Relaxed structures from a DFT study of these cases, among others:
- the reaction Sn* + 4 F* + 3 SiCl4(g) → Sn vacancy + SnFCl3(g) + 3 SiFCl3(g) at a top Sn atom (originally bonded to 6 F) on SnF4(001)
- the etch reaction SnF4(s) + 3 HCl(g) → SnFCl3(g) + 3 HF(g) of bulk SnF4 (I4/mmm)
- the reaction Sn* + 4 F* + 3 HCl(g) → Sn vacancy + SnFCl3(g) + 3 HF(g) at a top Sn atom (originally bonded to 6 F) on SnF4(001)
- the reaction Sn* + 4 F* → Sn vacancy + SnF4(g) at a top Sn atom (originally bonded to 6 F) on SnF4(001)
- the reaction SnCl3* + F* → Sn vacancy + SnFCl3(g) at a top Sn atom (originally bonded to 6 F) on SnF4(001)
- the reaction SnCl2* + F* + HCl(g) → SnCl3* + HF(g) at a top Sn atom (originally bonded to 6 F) on SnF4(001)
- a top Sn atom (originally bonded to 6 F) carrying 3 Cl (the surface has 3 F fewer) on SnF4(001)
- a top Sn atom (originally bonded to 6 F) carrying 2 Cl (the surface has 2 F fewer) on SnF4(001)

They can include metastable forms and reference structures, such as a clean host or a free molecule. Learned potentials proposed many of the starting structures, and made any amorphous part.

A slab (3 Cl, 117 F and 30 Sn atoms), relaxed in r2SCAN+rVV10 with the first 40 atoms held:
150
Lattice="12.8433 0 0 0.0001 12.8432 0 0 0 30" pbc="T T F"
F 6.421 -0.001 6
F 2.568 1.284 6
F 11.558 2.568 6
F 7.705 3.852 6
F 3.853 5.136 6
F 0 6.421 6
F 8.99 7.705 6
F 5.137 8.99 6
F 1.284 10.274 6
F 10.274 11.558 6
Sn 6.421 -0.001 7.871
F 4.495 0.642 7.851
F 10.916 0.641 7.852
Sn 2.568 1.284 7.872
F 0.641 1.926 7.852
F 7.064 1.926 7.851
Sn 11.558 2.568 7.872
F 3.21 3.21 7.852
F 9.632 3.211 7.852
Sn 7.705 3.852 7.872
F 5.779 4.495 7.852
F 12.201 4.494 7.852
Sn 3.852 5.137 7.872
F 1.926 5.779 7.852
F 8.348 5.779 7.852
Sn -0.001 6.421 7.871
F 4.495 7.063 7.851
F 10.916 7.063 7.852
Sn 8.99 7.705 7.872
F 0.642 8.347 7.852
F 7.063 8.348 7.852
Sn 5.137 8.989 7.872
F 3.21 9.632 7.852
F 9.633 9.632 7.852
Sn 1.284 10.274 7.872
F 5.779 10.916 7.852
F 12.201 10.916 7.852
Sn 10.274 11.558 7.872
F 1.927 12.2 7.852
F 8.348 12.2 7.852
F 6.421 -0.001 9.761
F 2.568 1.283 9.762
F 8.98 1.274 9.819
F 5.14 2.562 9.839
F 11.553 2.563 9.761
F 7.701 3.849 9.761
F 1.28 3.863 9.811
F 3.854 5.137 9.762
F 10.269 5.153 9.809
F 6.415 6.4 9.817
F 12.841 6.427 9.761
F 2.571 7.702 9.817
F 8.988 7.712 9.762
F 5.14 8.989 9.76
F 11.574 9.001 9.799
F 1.286 10.274 9.763
F 7.709 10.285 9.821
F 3.862 11.562 9.834
F 10.28 11.557 9.76
F 0.005 12.827 9.797
Sn 0.008 0.005 11.686
F 4.515 0.632 11.738
F 10.916 0.61 11.689
Sn 9.007 1.295 11.708
F 0.617 1.94 11.678
F 7.063 1.913 11.73
Sn 5.13 2.571 11.729
F 3.2 3.209 11.695
F 9.615 3.231 11.664
Sn 1.279 3.857 11.702
F 5.787 4.489 11.727
F 12.194 4.497 11.696
Sn 10.273 5.143 11.701
F 1.922 5.781 11.706
F 8.338 5.765 11.726
Sn 6.418 6.415 11.707
F 4.497 7.069 11.722
F 10.899 7.07 11.687
Sn 2.571 7.703 11.707
F 0.647 8.349 11.698
F 7.047 8.337 11.668
Sn 11.568 8.987 11.688
F 3.254 9.614 11.697
F 9.658 9.662 11.691
Sn 7.719 10.254 11.71
F 5.794 10.924 11.726
Sn 3.854 11.549 11.724
F 1.929 12.204 11.696
F 8.362 12.196 11.72
F 12.186 10.925 11.751
F 12.829 0.047 13.572
F 2.488 1.331 13.646
F 9.112 1.396 13.586
F 5.083 2.585 13.615
F 1.26 3.864 13.591
F 10.245 5.125 13.59
F 6.409 6.446 13.596
F 12.792 6.417 13.637
F 2.567 7.696 13.596
F 11.537 8.961 13.574
F 7.733 10.11 13.588
F 1.406 10.233 13.596
F 3.821 11.573 13.61
F 11.511 2.605 13.683
F 3.835 5.115 13.66
F 8.986 7.726 13.677
F 7.597 3.742 13.801
F 5.127 9.128 13.806
F 9.94 11.656 13.944
Cl 6.682 12.76 13.985
F 12.219 10.907 15.183
Sn 2.446 1.323 15.537
Sn 3.788 5.156 15.549
F 1.869 5.789 15.522
F 8.301 5.797 15.492
Sn 12.794 6.438 15.528
F 4.466 7.064 15.508
F 0.609 8.356 15.513
Sn 1.267 10.278 15.483
F 1.87 12.216 15.527
F 4.347 0.694 15.568
F 0.553 1.995 15.56
Sn 11.468 2.601 15.571
F 3.146 3.232 15.603
F 12.121 4.525 15.581
F 10.874 7.06 15.577
Sn 8.953 7.714 15.566
F 7.053 8.428 15.64
F 10.958 0.637 15.676
F 9.528 3.168 15.652
Sn 7.629 3.89 15.685
F 5.715 4.544 15.661
Sn 5.099 8.987 15.69
F 3.163 9.602 15.704
F 9.693 9.601 15.714
Sn 10.388 11.522 15.776
F 6.886 2.042 16.067
F 5.584 10.921 16.057
Sn 6.194 0.073 16.199
Cl 8.406 12.176 17.08
F 1.099 10.331 17.347
F 2.398 1.299 17.413
F 11.49 2.63 17.445
F 3.741 5.203 17.422
F 12.833 6.463 17.4
F 8.932 7.628 17.438
F 7.747 4.132 17.541
F 5.077 8.725 17.546
F 11.108 11.304 17.506
Cl 5.499 0.296 18.352

A slab (3 Cl, 117 F and 30 Sn atoms), relaxed in r2SCAN+rVV10 with the first 40 atoms held:
150
Lattice="12.8433 0 0 0.0001 12.8432 0 0 0 30" pbc="T T F"
F 6.421 -0.001 6
F 2.568 1.284 6
F 11.558 2.568 6
F 7.705 3.852 6
F 3.853 5.136 6
F 0 6.421 6
F 8.99 7.705 6
F 5.137 8.99 6
F 1.284 10.274 6
F 10.274 11.558 6
Sn 6.421 -0.001 7.871
F 4.495 0.642 7.851
F 10.916 0.641 7.852
Sn 2.568 1.284 7.872
F 0.641 1.926 7.852
F 7.064 1.926 7.851
Sn 11.558 2.568 7.872
F 3.21 3.21 7.852
F 9.632 3.211 7.852
Sn 7.705 3.852 7.872
F 5.779 4.495 7.852
F 12.201 4.494 7.852
Sn 3.852 5.137 7.872
F 1.926 5.779 7.852
F 8.348 5.779 7.852
Sn -0.001 6.421 7.871
F 4.495 7.063 7.851
F 10.916 7.063 7.852
Sn 8.99 7.705 7.872
F 0.642 8.347 7.852
F 7.063 8.348 7.852
Sn 5.137 8.989 7.872
F 3.21 9.632 7.852
F 9.633 9.632 7.852
Sn 1.284 10.274 7.872
F 5.779 10.916 7.852
F 12.201 10.916 7.852
Sn 10.274 11.558 7.872
F 1.927 12.2 7.852
F 8.348 12.2 7.852
F 6.419 0.003 9.76
F 2.57 1.275 9.761
F 5.148 2.554 9.796
F 11.551 2.557 9.761
F 7.704 3.847 9.762
F 1.274 3.858 9.792
F 3.855 5.137 9.762
F 10.276 5.132 9.801
F -0.001 6.427 9.761
F 6.411 6.423 9.798
F 2.584 7.707 9.799
F 8.987 7.718 9.761
F 5.142 8.992 9.76
F 11.564 9.006 9.798
F 1.29 10.273 9.763
F 3.879 11.552 9.844
F 10.271 11.561 9.761
F 12.828 12.825 9.8
F 8.975 1.261 9.855
F 7.696 10.303 9.881
F 3.196 3.186 11.649
Sn 0.002 0.001 11.688
F 4.533 0.63 11.745
F 10.902 0.596 11.735
Sn 8.989 1.283 11.745
F 0.613 1.935 11.661
Sn 5.129 2.572 11.685
F 9.639 3.209 11.689
Sn 1.28 3.852 11.683
F 5.785 4.494 11.676
F 12.197 4.494 11.69
Sn 10.273 5.135 11.692
F 1.921 5.778 11.674
F 8.361 5.812 11.673
Sn 6.426 6.42 11.687
F 4.502 7.077 11.74
F 10.905 7.064 11.677
Sn 2.567 7.703 11.688
F 0.645 8.355 11.673
F 7.029 8.353 11.705
Sn 11.559 8.984 11.687
F 3.279 9.605 11.715
F 9.653 9.665 11.71
Sn 3.855 11.553 11.734
F 1.925 12.194 11.678
F 7.045 1.891 11.758
Sn 7.71 10.269 11.772
F 12.183 10.921 11.752
F 5.796 10.956 11.805
F 8.306 12.214 11.812
F 0.024 0.025 13.575
F 2.495 1.337 13.593
F 8.999 1.354 13.629
F 5.115 2.585 13.57
F 1.267 3.854 13.572
F 7.739 3.947 13.582
F 3.812 5.024 13.566
F 10.276 5.145 13.582
F 6.453 6.432 13.575
F 12.822 6.425 13.625
F 2.54 7.683 13.574
F 11.543 8.953 13.574
F 7.771 10.136 13.646
F 1.412 10.207 13.593
F 3.809 11.594 13.618
F 11.56 2.546 13.659
F 9 7.731 13.72
F 9.996 11.685 13.947
F 5.21 9.271 13.952
F 6.68 12.384 14.437
F 4.476 7.008 15.236
F 12.229 10.854 15.214
F 4.447 0.655 15.379
F 7.016 2.016 15.362
Sn 2.533 1.277 15.482
Sn 11.556 2.586 15.548
F 9.619 3.184 15.531
Sn 7.717 3.903 15.472
F 5.789 4.532 15.506
F 12.155 4.519 15.533
Sn 3.842 5.108 15.456
F 1.914 5.744 15.499
Sn 0 6.423 15.516
F 0.63 8.342 15.548
Sn 1.292 10.257 15.48
F 1.904 12.193 15.476
F 0.667 2.043 15.6
F 3.232 3.182 15.591
F 8.382 5.806 15.585
F 10.932 7.103 15.589
Sn 9.004 7.742 15.607
F 11.18 0.601 15.663
F 7.061 8.328 15.724
F 3.147 9.482 15.715
F 9.598 9.681 15.743
Sn 5.09 8.854 15.791
Sn 10.418 11.553 15.784
Sn 6.302 0.271 16.143
Cl 5.516 10.928 17.05
Cl 8.583 12.622 17.025
F 7.711 3.824 17.347
F 3.872 5.211 17.326
F 1.151 10.37 17.345
F 2.569 1.172 17.356
F 11.504 2.642 17.422
F 0.042 6.394 17.388
F 9.035 7.671 17.48
F 4.921 8.153 17.533
F 11.081 11.264 17.525
Cl 5.757 1.304 18.11

A slab (3 Cl, 117 F and 30 Sn atoms), relaxed in r2SCAN+rVV10 with the first 40 atoms held:
150
Lattice="12.8433 0 0 0.0001 12.8432 0 0 0 30" pbc="T T F"
F 6.421 -0.001 6
F 2.568 1.284 6
F 11.558 2.568 6
F 7.705 3.852 6
F 3.853 5.136 6
F 0 6.421 6
F 8.99 7.705 6
F 5.137 8.99 6
F 1.284 10.274 6
F 10.274 11.558 6
Sn 6.421 -0.001 7.871
F 4.495 0.642 7.851
F 10.916 0.641 7.852
Sn 2.568 1.284 7.872
F 0.641 1.926 7.852
F 7.064 1.926 7.851
Sn 11.558 2.568 7.872
F 3.21 3.21 7.852
F 9.632 3.211 7.852
Sn 7.705 3.852 7.872
F 5.779 4.495 7.852
F 12.201 4.494 7.852
Sn 3.852 5.137 7.872
F 1.926 5.779 7.852
F 8.348 5.779 7.852
Sn -0.001 6.421 7.871
F 4.495 7.063 7.851
F 10.916 7.063 7.852
Sn 8.99 7.705 7.872
F 0.642 8.347 7.852
F 7.063 8.348 7.852
Sn 5.137 8.989 7.872
F 3.21 9.632 7.852
F 9.633 9.632 7.852
Sn 1.284 10.274 7.872
F 5.779 10.916 7.852
F 12.201 10.916 7.852
Sn 10.274 11.558 7.872
F 1.927 12.2 7.852
F 8.348 12.2 7.852
F 2.574 1.282 9.762
F 11.546 2.565 9.761
F 7.703 3.849 9.761
F 1.289 3.855 9.8
F 3.864 5.129 9.761
F 10.257 5.142 9.798
F 6.439 6.406 9.8
F 12.836 6.421 9.761
F 2.564 7.695 9.792
F 8.991 7.712 9.763
F 5.146 8.992 9.761
F 11.556 9.007 9.8
F 1.283 10.276 9.762
F 7.713 10.3 9.844
F 3.867 11.57 9.796
F 10.272 11.563 9.761
F 6.418 12.841 9.76
F 12.84 12.831 9.797
F 8.961 1.274 9.882
F 5.16 2.554 9.855
F 3.235 9.618 11.649
Sn 0.001 0.005 11.686
F 10.911 0.606 11.705
F 0.61 1.94 11.67
Sn 5.138 2.568 11.744
F 3.212 3.217 11.688
F 9.6 3.231 11.709
Sn 1.286 3.852 11.691
F 5.825 4.48 11.734
F 12.2 4.483 11.676
Sn 10.279 5.138 11.687
F 1.926 5.776 11.69
Sn 6.42 6.424 11.689
F 4.486 7.035 11.661
F 10.909 7.067 11.672
Sn 2.569 7.702 11.683
F 0.643 8.342 11.673
F 7.071 8.346 11.679
Sn 11.562 8.989 11.688
F 9.659 9.701 11.717
Sn 7.711 10.276 11.734
F 12.187 10.924 11.741
F 5.79 10.954 11.745
Sn 3.848 11.551 11.684
F 1.926 12.205 11.674
F 4.531 0.624 11.756
Sn 8.995 1.288 11.773
F 7.05 1.884 11.812
F 8.343 5.762 11.752
F 8.307 12.218 11.805
F 12.834 0.033 13.574
F 2.48 1.314 13.58
F 9.129 1.35 13.646
F 5.068 2.579 13.629
F 1.275 3.853 13.581
F 10.311 5.121 13.574
F 6.394 6.445 13.576
F 12.838 6.4 13.623
F 2.567 7.689 13.573
F 9.058 7.832 13.592
F 5.082 8.915 13.59
F 11.584 8.961 13.574
F 1.398 10.231 13.564
F 7.669 10.23 13.618
F 3.834 11.539 13.57
F 11.532 2.575 13.719
F 3.873 5.139 13.656
F 7.587 3.571 13.946
F 9.989 11.631 13.955
F 6.889 0.252 14.443
F 8.398 5.811 15.212
F 12.26 10.911 15.232
F 4.416 0.611 15.367
F 5.746 10.874 15.37
Sn 2.521 1.292 15.47
F 3.224 3.199 15.528
Sn 3.834 5.131 15.545
F 1.906 5.745 15.529
Sn 12.841 6.419 15.514
F 10.916 7.031 15.549
Sn 9.008 7.713 15.479
F 0.665 8.337 15.499
F 7.076 8.337 15.473
Sn 5.143 8.954 15.479
Sn 1.31 10.261 15.454
F 1.906 12.203 15.504
F 0.612 1.94 15.578
Sn 11.526 2.578 15.606
F 12.177 4.502 15.586
F 4.398 7.08 15.6
F 3.232 9.635 15.592
F 10.913 0.642 15.73
F 9.595 3.195 15.745
F 5.813 4.727 15.66
F 9.812 9.556 15.71
Sn 7.715 3.994 15.783
Sn 10.409 11.509 15.794
Sn 6.154 12.718 16.147
Cl 6.691 2.14 17.037
Cl 8.322 11.88 17.048
F 2.592 1.287 17.345
F 8.891 7.579 17.344
F 1.203 10.295 17.324
F 3.776 5.084 17.419
F 0.026 6.46 17.386
F 5.251 8.997 17.352
F 11.603 2.609 17.479
F 7.994 4.665 17.523
F 11.115 11.349 17.535
Cl 5.112 12.18 18.111

A slab (3 Cl, 117 F and 30 Sn atoms), relaxed in r2SCAN+rVV10 with the first 40 atoms held:
150
Lattice="12.8433 0 0 0.0001 12.8432 0 0 0 30" pbc="T T F"
F 6.421 -0.001 6
F 2.568 1.284 6
F 11.558 2.568 6
F 7.705 3.852 6
F 3.853 5.136 6
F 0 6.421 6
F 8.99 7.705 6
F 5.137 8.99 6
F 1.284 10.274 6
F 10.274 11.558 6
Sn 6.421 -0.001 7.871
F 4.495 0.642 7.851
F 10.916 0.641 7.852
Sn 2.568 1.284 7.872
F 0.641 1.926 7.852
F 7.064 1.926 7.851
Sn 11.558 2.568 7.872
F 3.21 3.21 7.852
F 9.632 3.211 7.852
Sn 7.705 3.852 7.872
F 5.779 4.495 7.852
F 12.201 4.494 7.852
Sn 3.852 5.137 7.872
F 1.926 5.779 7.852
F 8.348 5.779 7.852
Sn -0.001 6.421 7.871
F 4.495 7.063 7.851
F 10.916 7.063 7.852
Sn 8.99 7.705 7.872
F 0.642 8.347 7.852
F 7.063 8.348 7.852
Sn 5.137 8.989 7.872
F 3.21 9.632 7.852
F 9.633 9.632 7.852
Sn 1.284 10.274 7.872
F 5.779 10.916 7.852
F 12.201 10.916 7.852
Sn 10.274 11.558 7.872
F 1.927 12.2 7.852
F 8.348 12.2 7.852
F 7.695 10.3 9.749
F 0.017 0.002 9.8
F 2.579 1.281 9.762
F 8.974 1.266 9.777
F 11.553 2.567 9.761
F 7.704 3.84 9.761
F 1.288 3.85 9.829
F 3.85 5.138 9.762
F 10.272 5.158 9.825
F 0.005 6.421 9.761
F 6.404 6.383 9.838
F 2.577 7.714 9.842
F 8.978 7.71 9.761
F 5.139 8.998 9.761
F 11.582 8.977 9.804
F 1.292 10.276 9.762
F 3.863 11.547 9.836
F 10.265 11.562 9.762
F 6.423 12.841 9.76
F 5.146 2.578 9.85
F 7.027 8.345 11.634
F 9.641 9.629 11.622
Sn 7.715 10.253 11.634
Sn 0.007 -0.001 11.69
F 4.55 0.624 11.723
F 10.922 0.635 11.658
Sn 9.002 1.29 11.664
F 0.651 1.925 11.71
F 7.059 1.884 11.747
Sn 5.137 2.57 11.741
F 3.216 3.222 11.724
F 9.609 3.226 11.659
Sn 1.284 3.855 11.719
F 12.203 4.507 11.704
Sn 10.274 5.141 11.717
F 1.931 5.78 11.723
F 8.337 5.761 11.733
Sn 6.418 6.416 11.729
F 4.496 7.079 11.746
F 10.9 7.071 11.715
Sn 2.568 7.706 11.733
F 0.642 8.348 11.716
Sn 11.564 8.99 11.695
F 3.232 9.629 11.748
F 5.807 10.95 11.749
F 12.207 10.917 11.685
Sn 3.858 11.555 11.726
F 1.933 12.202 11.713
F 8.292 12.213 11.743
F 5.791 4.487 11.763
F 9.062 1.354 13.544
F 7.754 10.104 13.507
F 12.828 0.001 13.577
F 5.152 2.512 13.626
F 11.55 2.614 13.631
F 1.284 3.868 13.606
F 10.253 5.118 13.603
F 6.407 6.472 13.615
F 2.555 7.71 13.619
F 11.518 9.008 13.581
F 10.217 11.548 13.584
F 3.878 11.616 13.609
F 2.637 1.314 13.65
F 3.87 5.13 13.731
F 12.8 6.446 13.679
F 8.928 7.681 13.697
F 1.244 10.267 13.681
F 7.626 3.757 13.843
F 5.117 9.217 13.903
Cl 7.72 12.273 15.119
F 10.863 0.653 15.476
Sn 2.61 1.29 15.539
F 0.656 1.924 15.476
Sn 11.561 2.563 15.522
F 12.078 10.983 15.54
Sn 10.127 11.595 15.477
F 1.951 12.196 15.499
F 4.568 0.645 15.62
F 9.619 3.198 15.647
F 12.181 4.499 15.587
Sn 3.827 5.198 15.62
F 1.886 5.832 15.574
F 8.251 5.789 15.599
Sn 12.778 6.445 15.57
F 10.834 7.046 15.589
F 4.5 7.119 15.6
Sn 8.893 7.715 15.586
F 0.503 8.399 15.612
F 9.623 9.628 15.584
Sn 1.168 10.322 15.57
F 3.205 3.234 15.65
Sn 7.664 3.818 15.732
F 5.743 4.516 15.733
F 7.014 8.524 15.702
F 3.043 9.534 15.725
Sn 5.039 9.109 15.787
F 6.973 1.939 16.017
F 5.257 11.111 16.146
Sn 6.142 0.114 16.911
F 10.088 11.71 17.347
F 2.414 1.195 17.399
F 11.614 2.485 17.392
F 12.795 6.43 17.442
F 1.1 10.42 17.439
F 3.747 5.219 17.49
F 8.94 7.72 17.457
F 7.809 4.008 17.592
F 5.03 8.834 17.64
Cl 5.199 1.557 18.427
Cl 7.218 11.597 18.431

A molecule (3 Cl, 1 F and 1 Sn atoms), relaxed in r2SCAN+rVV10:
5
pbc="F F F"
Sn -0.018 -0.01 -0.016
F -1.331 -0.759 -1.161
Cl -0.447 2.231 0.128
Cl -0.225 -1.041 2.015
Cl 2.021 -0.421 -0.967
